Relaxed structures: HfRuGa

Films of HfRuGa with (10-10) faces were cut to different thicknesses. Each has the bulk's composition, and bare surfaces. Indices refer to the conventional cell of the ordered crystal (P-62m). The in-plane lattice was held at the bulk's, and all atoms relaxed.

HfRuGa (P-62m), relaxed in PBEsol (Quantum ESPRESSO):
{"group": "P-62m", "cell": {"a": 7.002, "c": 3.35}, "sites": [["Ga", "1a", 0, 0, 0], ["Ga", "2d", "1/3", "2/3", 0.5], ["Hf", "3f", 0, 0.5976, 0], ["Ru", "3g", 0, 0.2598, 0.5]]}

The (10-10) surface of HfRuGa (P-62m), 6.1 Å film, relaxed in r2SCAN (VASP):
9
Lattice="7.0337 0 0 0 3.3673 0 0 0 17.882" pbc="T T F"
Ga 6.895 1.684 6.643
Hf 2.26 0 6.658
Ru 4.339 1.684 7.336
Ga 3.628 0 8.941
Hf 6.414 0 8.941
Ru 1.655 1.684 8.941
Ru 4.339 1.684 10.546
Hf 2.26 0 11.224
Ga 6.895 1.684 11.239

The (10-10) surface of HfRuGa (P-62m), 6.1 Å film, relaxed in PBEsol (Quantum ESPRESSO):
9
Lattice="7.002 0 0 0 3.35 0 0 0 17.882" pbc="T T F"
Hf 2.265 0 6.665
Ga 6.862 1.675 6.655
Ru 4.324 1.675 7.344
Ga 3.6 0 8.941
Hf 6.369 0 8.941
Ru 1.64 1.675 8.941
Ru 4.324 1.675 10.538
Hf 2.265 0 11.217
Ga 6.862 1.675 11.227

The (10-10) surface of HfRuGa (P-62m), 12.1 Å film, relaxed in r2SCAN (VASP):
18
Lattice="7.0337 0 0 0 3.3673 0 0 0 23.9433" pbc="T T F"
Ga 6.915 1.684 6.502
Hf 2.289 0 6.676
Ru 4.356 1.684 7.423
Hf 6.362 0 8.737
Ru 1.666 1.684 8.836
Ga 3.556 0 9.038
Ru 4.436 1.684 10.597
Ga 7.015 1.684 10.857
Hf 2.089 0 11.407
Hf 5.606 0 12.537
Ga 3.498 1.684 13.086
Ru 0.919 1.684 13.347
Ga 0.039 0 14.905
Ru 5.183 1.684 15.107
Hf 2.846 0 15.207
Ru 0.839 1.684 16.521
Hf 5.806 0 17.268
Ga 3.398 1.684 17.441

The (10-10) surface of HfRuGa (P-62m), 12.1 Å film, relaxed in PBEsol (Quantum ESPRESSO):
18
Lattice="7.002 0 0 0 3.35 0 0 0 23.9433" pbc="T T F"
Ga 6.85 1.675 6.512
Hf 2.281 0 6.706
Ru 4.345 1.675 7.444
Hf 6.318 0 8.756
Ru 1.654 1.675 8.821
Ga 3.534 0 9.061
Ru 4.43 1.675 10.61
Ga 0.001 1.675 10.853
Hf 2.096 0 11.417
Hf 5.597 0 12.526
Ga 3.502 1.675 13.09
Ru 0.929 1.675 13.334
Ga 0.033 0 14.882
Ru 5.155 1.675 15.122
Hf 2.817 0 15.187
Ru 0.844 1.675 16.499
Hf 5.782 0 17.238
Ga 3.349 1.675 17.432

The (10-10) surface of HfRuGa (P-62m), 18.2 Å film, relaxed in r2SCAN (VASP):
27
Lattice="7.0337 0 0 0 3.3673 0 0 0 30.0047" pbc="T T F"
Ga 6.906 1.684 6.512
Hf 2.29 0 6.656
Ru 4.351 1.684 7.403
Hf 6.358 0 8.765
Ru 1.662 1.684 8.826
Ga 3.546 0 9.02
Ru 4.463 1.684 10.545
Ga 7.03 1.684 10.87
Hf 2.086 0 11.395
Hf 5.622 0 12.543
Ga 3.517 1.684 12.981
Ru 0.902 1.684 13.405
Hf 2.833 0 15.002
Ga 7.033 0 15.002
Ru 5.205 1.684 15.002
Ru 0.902 1.684 16.6
Ga 3.517 1.684 17.024
Hf 5.622 0 17.461
Hf 2.086 0 18.61
Ga 7.03 1.684 19.135
Ru 4.463 1.684 19.459
Ga 3.546 0 20.985
Hf 6.358 0 21.239
Ru 1.662 1.684 21.178
Ru 4.351 1.684 22.601
Hf 2.29 0 23.349
Ga 6.906 1.684 23.492

The (10-10) surface of HfRuGa (P-62m), 18.2 Å film, relaxed in PBEsol (Quantum ESPRESSO):
27
Lattice="7.002 0 0 0 3.35 0 0 0 30.0047" pbc="T T F"
Ga 6.842 1.675 6.528
Hf 2.282 0 6.693
Ru 4.334 1.675 7.436
Hf 6.312 0 8.788
Ru 1.645 1.675 8.826
Ga 3.519 0 9.053
Ru 4.451 1.675 10.569
Ga 0.006 1.675 10.876
Hf 2.083 0 11.412
Hf 5.61 0 12.554
Ga 3.511 1.675 12.991
Ru 0.907 1.675 13.407
Ga 0.007 0 15.002
Hf 2.824 0 15.002
Ru 5.188 1.675 15.002
Ru 0.907 1.675 16.597
Ga 3.511 1.675 17.014
Hf 5.61 0 17.451
Hf 2.083 0 18.593
Ga 0.006 1.675 19.129
Ru 4.451 1.675 19.436
Ga 3.519 0 20.952
Hf 6.312 0 21.217
Ru 1.645 1.675 21.178
Ru 4.334 1.675 22.569
Hf 2.282 0 23.312
Ga 6.842 1.675 23.477
